Relaxed crystal structures

LiCu2Si (Fm-3m), relaxed in PBEsol:
{"group": "Fm-3m", "cell": {"a": 5.68}, "sites": [["Si", "4a", 0, 0, 0], ["Li", "4b", 0.5, 0.5, 0.5], ["Cu", "8c", 0.25, 0.25, 0.25]]}

Li2Cu4GeSi (P4/mmm), relaxed in r2SCAN:
{"group": "P4/mmm", "cell": {"a": 4.068, "c": 5.799}, "sites": [["Si", "1a", 0, 0, 0], ["Ge", "1d", 0.5, 0.5, 0.5], ["Li", "1b", 0, 0, 0.5], ["Li", "1c", 0.5, 0.5, 0], ["Cu", "4i", 0, 0.5, 0.2375]]}

Li8Cu16GaSi7 (Fm-3m), relaxed in r2SCAN:
{"group": "Fm-3m", "cell": {"a": 11.43}, "sites": [["Ga", "4a", 0, 0, 0], ["Si", "4b", 0.5, 0.5, 0.5], ["Si", "24d", 0, 0.25, 0.25], ["Li", "8c", 0.25, 0.25, 0.25], ["Li", "24e", 0.2494, 0, 0], ["Cu", "32f", 0.1279, 0.1279, 0.1279], ["Cu", "32f", 0.3749, 0.3749, 0.3749]]}

Li6Cu16Si7 (Fm-3m), relaxed in r2SCAN:
{"group": "Fm-3m", "cell": {"a": 11.467}, "sites": [["Si", "4b", 0.5, 0.5, 0.5], ["Si", "24d", 0, 0.25, 0.25], ["Li", "24e", 0.2148, 0, 0], ["Cu", "32f", 0.1682, 0.1682, 0.1682], ["Cu", "32f", 0.3804, 0.3804, 0.3804]]}

Li4Cu8GeSi3 (Pm-3m), relaxed in r2SCAN:
{"group": "Pm-3m", "cell": {"a": 5.734}, "sites": [["Ge", "1a", 0, 0, 0], ["Si", "3c", 0, 0.5, 0.5], ["Li", "1b", 0.5, 0.5, 0.5], ["Li", "3d", 0.5, 0, 0], ["Cu", "8g", 0.2557, 0.2557, 0.2557]]}

Li16Cu32GaGe3Si12 (Im-3m), relaxed in r2SCAN:
{"group": "Im-3m", "cell": {"a": 11.465}, "sites": [["Ga", "2a", 0, 0, 0], ["Ge", "6b", 0, 0.5, 0.5], ["Si", "24h", 0, 0.2492, 0.2492], ["Li", "8c", 0.25, 0.25, 0.25], ["Li", "12d", 0.25, 0, 0.5], ["Li", "12e", 0.2508, 0, 0], ["Cu", "16f", 0.1277, 0.1277, 0.1277], ["Cu", "48k", 0.1283, 0.1283, 0.3726]]}

Li16Cu32GaGe3Si12 (Im-3m), relaxed in PBEsol:
{"group": "Im-3m", "cell": {"a": 11.419}, "sites": [["Ga", "2a", 0, 0, 0], ["Ge", "6b", 0, 0.5, 0.5], ["Si", "24h", 0, 0.2493, 0.2493], ["Li", "8c", 0.25, 0.25, 0.25], ["Li", "12d", 0.25, 0, 0.5], ["Li", "12e", 0.2506, 0, 0], ["Cu", "16f", 0.1276, 0.1276, 0.1276], ["Cu", "48k", 0.128, 0.128, 0.3728]]}

Li16Cu32GaGe3Si12 (Fmmm), relaxed in r2SCAN:
{"group": "Fmmm", "cell": {"a": 16.194, "b": 16.199, "c": 11.488}, "sites": [["Ga", "4a", 0, 0, 0], ["Ge", "4b", 0, 0, 0.5], ["Ge", "8g", 0.249, 0, 0], ["Si", "8h", 0, 0.2491, 0], ["Si", "8e", 0.25, 0.25, 0], ["Si", "32p", 0.1246, 0.1257, 0.2494], ["Li", "16o", 0.1253, 0.124, 0], ["Li", "16o", 0.3749, 0.1237, 0], ["Li", "8i", 0, 0, 0.2509], ["Li", "8c", 0, 0.25, 0.25], ["Li", "8d", 0.25, 0, 0.25], ["Li", "8f", 0.25, 0.25, 0.25], ["Cu", "16n", 0.1248, 0, 0.1321], ["Cu", "16n", 0.3746, 0, 0.1314], ["Cu", "16m", 0, 0.1279, 0.1279], ["Cu", "16m", 0, 0.3715, 0.1272], ["Cu", "32p", 0.125, 0.2503, 0.1238], ["Cu", "32p", 0.2503, 0.1281, 0.1283]]}

Li16Cu32GaGe3Si12 (I4mm), relaxed in r2SCAN:
{"group": "I4mm", "cell": {"a": 11.473, "c": 11.511}, "sites": [["Li", "2a", 0, 0, 0], ["Ga", "2a", 0, 0, 0.2341], ["Ge", "2a", 0, 0, 0.5097], ["Li", "2a", 0, 0, 0.7518], ["Ge", "4b", 0, 0.5, 0.0026], ["Li", "4b", 0, 0.5, 0.2496], ["Li", "8d", 0.2538, 0, 0.0012], ["Li", "8d", 0.2478, 0, 0.501], ["Li", "8c", 0.2491, 0.2491, 0.2544], ["Si", "8c", 0.25, 0.25, -0.0008], ["Si", "8d", 0.254, 0, 0.2483], ["Si", "8d", 0.2476, 0, 0.7548], ["Cu", "8c", 0.1315, 0.1315, 0.1269], ["Cu", "8c", 0.1237, 0.1237, 0.371], ["Cu", "8c", 0.1303, 0.1303, 0.6305], ["Cu", "8c", 0.1291, 0.1291, 0.8744], ["Cu", "16e", 0.132, 0.3733, 0.1294], ["Cu", "16e", 0.1257, 0.3716, 0.3735]]}
